Relaxed structures: Fm-3m NaF(100) on I-42d AgAlSe2(110)

9 cells of NaF(100) on 2 of AgAlSe2(110), with [013] along [1-11]; the film is strained by +4.0% and −4.9% in the plane and +0.3% along its normal. The learned potential PET-MAD placed the film on the substrate, for up to three pairs of terminations. DFT then relaxed up to 6 Å on each side of the interface, with the rest of the substrate held and the rest of the film rigid, and the same atoms of each slab alone.

The interface (18 Ag, 18 Al, 72 F, 72 Na and 36 Se atoms), relaxed in r2SCAN+rVV10:
216
Lattice="6.8866 0 0 -3.401 13.3466 0 0 0 50.4" pbc="T T F"
Se 0.319 2.667 6.905
Se -1.382 9.34 6.905
Se 2.602 5.794 7.577
Se 0.901 12.468 7.577
Ag 6.604 0.434 8.015
Ag 4.903 7.108 8.015
Al 2.09 3.531 8.054
Al 0.389 10.205 8.054
Ag -0.524 3.204 9.317
Ag -2.224 9.877 9.317
Se 3.681 2.456 9.443
Se 1.981 9.13 9.443
Al 3.422 0.069 9.563
Al 1.721 6.742 9.563
Se -0.511 5.883 9.787
Se -2.211 12.556 9.787
Se 2.892 5.981 11.532
Se 1.191 12.655 11.532
Ag 2.584 3.347 11.69
Al 5.172 6.665 11.693
Ag 0.884 10.02 11.69
Al 3.472 13.338 11.693
Se 0.114 2.384 11.807
Se -1.586 9.058 11.807
Se -0.722 5.718 13.64
Se -2.422 12.391 13.64
Ag 3.443 0 13.794
Al -0.85 3.337 13.794
Ag 1.743 6.673 13.794
Al -2.551 10.01 13.794
Se 3.761 2.624 13.948
Se 2.06 9.297 13.948
Se 0.318 2.624 15.753
Se -1.383 9.297 15.753
Ag 0 0 15.907
Al 2.593 3.337 15.907
Ag -1.7 6.673 15.907
Al 0.893 10.01 15.907
Se 2.722 5.718 16.061
Se 1.021 12.391 16.061
Se 3.572 2.381 17.866
Se 1.871 9.054 17.866
Al 3.443 0 18.02
Ag -0.85 3.337 18.02
Al 1.743 6.673 18.02
Ag -2.551 10.01 18.02
Se -0.533 5.961 18.174
Se -2.233 12.634 18.174
Se 2.932 5.921 19.952
Se 1.211 12.633 19.987
Al 0.006 0.021 20.12
Al -1.687 6.657 20.138
Ag 0.845 10.005 20.116
Ag 2.608 3.286 20.188
Se 0.109 2.395 20.308
Se -1.621 9.046 20.293
Se -2.373 12.378 22.041
Se -0.671 5.705 22.071
Al 4.23 10.005 22.239
Al 6.014 3.315 22.311
Ag 1.932 6.37 22.319
Se 3.748 2.526 22.442
Se 1.991 9.15 22.365
Ag 0.221 13.156 22.408
Al 0.532 10.424 23.696
Ag 6.39 0.216 23.802
Ag 4.583 6.788 23.784
Se -1.519 9.361 24.235
Se 0.223 2.679 24.322
Al 2.556 3.405 24.341
Se 2.485 5.704 24.745
Se 0.935 12.388 24.781
F 3.161 2.688 25.791
Na 5.164 2.646 27.189
Na 2.391 1.069 27.279
Na 0.648 4.362 27.322
F 5.426 4.928 27.433
Na 3.479 5.951 27.448
Na -0.726 7.254 27.439
Na -2.209 10.184 27.383
Na 3.159 13.078 27.45
F 4.511 0.553 27.549
F 0.418 2.08 27.473
F 4.086 8.021 27.506
Na 1.98 8.711 27.486
F -0.103 9.421 27.479
F 2.574 10.89 27.533
Na 0.476 11.617 27.535
F -1.638 12.347 27.5
F 1.331 6.477 27.606
F 2.365 1.31 29.702
Na 0.24 2.011 29.705
F 5 2.78 29.656
F 0.848 4.231 29.666
Na 5.601 4.974 29.712
F 3.478 5.684 29.72
Na 4.457 0.536 29.763
Na 1.38 6.478 29.803
F -0.733 7.188 29.761
Na 4.079 7.978 29.772
F 1.975 8.684 29.792
Na -0.124 9.427 29.757
F -2.209 10.176 29.774
Na 2.581 10.911 29.774
F 0.471 11.658 29.794
Na -1.633 12.395 29.758
F 3.161 13.149 29.764
Na 2.921 3.484 29.864
F 4.445 0.55 32.045
Na 2.336 1.262 32.04
F 0.243 2.028 32.018
Na 5.032 2.754 32.034
Na 0.814 4.239 32.039
F 5.603 4.97 32.019
Na 3.509 5.732 32.048
Na -0.705 7.207 32.049
Na 3.145 13.138 32.045
F 2.923 3.498 32.064
F 1.399 6.449 32.056
F 4.079 7.94 32.053
Na 1.981 8.696 32.061
F -0.122 9.423 32.056
Na -2.217 10.176 32.05
F 2.567 10.917 32.062
Na 0.463 11.652 32.055
F -1.637 12.406 32.051
Na 4.443 0.533 34.339
F 2.341 1.274 34.339
Na 0.24 2.016 34.339
F 5.024 2.757 34.339
Na 2.922 3.499 34.339
F 0.821 4.24 34.339
Na 5.605 4.982 34.339
F 3.503 5.723 34.339
Na 1.402 6.465 34.339
F -0.7 7.206 34.339
Na 4.084 7.948 34.339
F 1.982 8.689 34.339
Na -0.119 9.431 34.339
F -2.221 10.172 34.339
Na 2.563 10.914 34.339
F 0.462 11.655 34.339
Na -1.64 12.396 34.339
F 3.144 13.138 34.339
F 4.443 0.533 36.619
Na 2.341 1.274 36.619
F 0.24 2.016 36.619
Na 5.024 2.757 36.619
F 2.922 3.499 36.619
Na 0.821 4.24 36.619
F 5.605 4.982 36.619
Na 3.503 5.723 36.619
F 1.402 6.465 36.619
Na -0.7 7.206 36.619
F 4.084 7.948 36.619
Na 1.982 8.689 36.619
F -0.119 9.431 36.619
Na -2.221 10.172 36.619
F 2.563 10.914 36.619
Na 0.462 11.655 36.619
F -1.64 12.396 36.619
Na 3.144 13.138 36.619
Na 4.443 0.533 38.899
F 2.341 1.274 38.899
Na 0.24 2.016 38.899
F 5.024 2.757 38.899
Na 2.922 3.499 38.899
F 0.821 4.24 38.899
Na 5.605 4.982 38.899
F 3.503 5.723 38.899
Na 1.402 6.465 38.899
F -0.7 7.206 38.899
Na 4.084 7.948 38.899
F 1.982 8.689 38.899
Na -0.119 9.431 38.899
F -2.221 10.172 38.899
Na 2.563 10.914 38.899
F 0.462 11.655 38.899
Na -1.64 12.396 38.899
F 3.144 13.138 38.899
F 4.451 0.537 41.189
Na 2.348 1.279 41.195
F 0.247 2.02 41.189
Na 5.031 2.762 41.195
F 2.93 3.503 41.189
Na 0.827 4.245 41.195
F 5.613 4.986 41.189
Na 3.51 5.728 41.195
F 1.409 6.469 41.189
Na -0.694 7.211 41.195
F 4.092 7.952 41.189
Na 1.989 8.694 41.195
F -0.112 9.434 41.189
Na -2.215 10.177 41.195
F 2.571 10.917 41.189
Na 0.468 11.66 41.195
F -1.633 12.4 41.189
Na 3.151 13.143 41.195
Na 4.445 0.532 43.47
F 2.343 1.274 43.507
Na 0.241 2.015 43.47
F 5.026 2.757 43.507
Na 2.924 3.498 43.47
F 0.822 4.24 43.507
Na 5.606 4.981 43.47
F 3.505 5.723 43.507
Na 1.403 6.464 43.47
F -0.699 7.206 43.507
Na 4.085 7.947 43.47
F 1.984 8.689 43.507
Na -0.118 9.43 43.47
F -2.22 10.172 43.507
Na 2.564 10.912 43.47
F 0.463 11.655 43.507
Na -1.639 12.396 43.47
F 3.146 13.137 43.507

The strained slab of Fm-3m NaF(100) alone (72 F and 72 Na atoms), relaxed in r2SCAN+rVV10:
144
Lattice="6.8866 0 0 -3.401 13.3466 0 0 0 30.24" pbc="T T F"
F 4.445 0.53 7.105
Na 2.342 1.271 7.123
F 0.241 2.013 7.104
Na 5.025 2.755 7.121
F 2.924 3.496 7.103
Na 0.823 4.236 7.118
F 5.606 4.978 7.103
Na 3.505 5.721 7.118
F 1.402 6.461 7.103
Na -0.699 7.203 7.122
F 4.085 7.944 7.103
Na 1.983 8.685 7.121
F -0.118 9.428 7.105
Na -2.22 10.169 7.119
F 2.564 10.91 7.104
Na 0.463 11.651 7.122
F -1.639 12.393 7.104
Na 3.145 13.134 7.121
Na 4.444 0.531 9.403
F 2.342 1.272 9.406
Na 0.239 2.013 9.401
F 5.024 2.755 9.405
Na 2.922 3.497 9.402
F 0.821 4.237 9.405
Na 5.605 4.979 9.401
F 3.504 5.721 9.405
Na 1.401 6.46 9.401
F -0.7 7.203 9.406
Na 4.084 7.944 9.402
F 1.983 8.686 9.406
Na -0.119 9.428 9.403
F -2.221 10.169 9.405
Na 2.564 10.911 9.402
F 0.462 11.652 9.406
Na -1.64 12.394 9.402
F 3.145 13.136 9.406
F 4.444 0.531 11.697
Na 2.341 1.272 11.697
F 0.24 2.014 11.696
Na 5.024 2.756 11.697
F 2.923 3.497 11.696
Na 0.821 4.238 11.696
F 5.606 4.98 11.696
Na 3.504 5.722 11.696
F 1.402 6.463 11.696
Na -0.7 7.204 11.697
F 4.085 7.946 11.696
Na 1.983 8.687 11.697
F -0.119 9.428 11.697
Na -2.221 10.17 11.697
F 2.564 10.912 11.697
Na 0.462 11.653 11.697
F -1.64 12.395 11.697
Na 3.144 13.136 11.697
Na 4.444 0.531 13.987
F 2.342 1.273 13.987
Na 0.24 2.014 13.987
F 5.025 2.756 13.987
Na 2.923 3.497 13.987
F 0.821 4.239 13.987
Na 5.606 4.98 13.987
F 3.504 5.721 13.987
Na 1.402 6.463 13.987
F -0.7 7.204 13.987
Na 4.085 7.946 13.987
F 1.983 8.687 13.987
Na -0.119 9.429 13.987
F -2.221 10.17 13.987
Na 2.564 10.912 13.987
F 0.462 11.653 13.987
Na -1.64 12.395 13.987
F 3.145 13.136 13.987
F 4.444 0.531 16.268
Na 2.342 1.273 16.268
F 0.24 2.014 16.268
Na 5.025 2.756 16.268
F 2.923 3.497 16.268
Na 0.821 4.239 16.268
F 5.606 4.98 16.268
Na 3.504 5.721 16.268
F 1.402 6.463 16.268
Na -0.7 7.204 16.268
F 4.085 7.946 16.268
Na 1.983 8.687 16.268
F -0.119 9.429 16.268
Na -2.221 10.17 16.268
F 2.564 10.912 16.268
Na 0.462 11.653 16.268
F -1.64 12.395 16.268
Na 3.145 13.136 16.268
Na 4.444 0.531 18.548
F 2.342 1.273 18.548
Na 0.24 2.014 18.548
F 5.025 2.756 18.548
Na 2.923 3.497 18.548
F 0.821 4.239 18.548
Na 5.606 4.98 18.548
F 3.504 5.721 18.548
Na 1.402 6.463 18.548
F -0.7 7.204 18.548
Na 4.085 7.946 18.548
F 1.983 8.687 18.548
Na -0.119 9.429 18.548
F -2.221 10.17 18.548
Na 2.564 10.912 18.548
F 0.462 11.653 18.548
Na -1.64 12.395 18.548
F 3.145 13.136 18.548
F 4.451 0.535 20.837
Na 2.348 1.277 20.843
F 0.248 2.018 20.837
Na 5.031 2.76 20.843
F 2.93 3.501 20.837
Na 0.827 4.243 20.843
F 5.613 4.984 20.837
Na 3.51 5.726 20.843
F 1.409 6.467 20.837
Na -0.694 7.209 20.843
F 4.092 7.95 20.837
Na 1.989 8.692 20.843
F -0.112 9.433 20.837
Na -2.215 10.175 20.843
F 2.571 10.916 20.837
Na 0.468 11.658 20.843
F -1.632 12.399 20.837
Na 3.151 13.141 20.843
Na 4.445 0.53 23.119
Na 0.241 2.013 23.119
Na 2.924 3.496 23.119
Na 5.607 4.979 23.119
Na 1.403 6.462 23.119
Na 4.086 7.945 23.119
Na -0.118 9.428 23.119
Na 2.565 10.911 23.119
Na -1.639 12.394 23.119
F 2.343 1.272 23.155
F 5.026 2.755 23.155
F 0.822 4.238 23.155
F 3.505 5.721 23.155
F -0.699 7.204 23.155
F 1.984 8.687 23.155
F -2.22 10.17 23.155
F 0.463 11.653 23.155
F 3.146 13.136 23.155
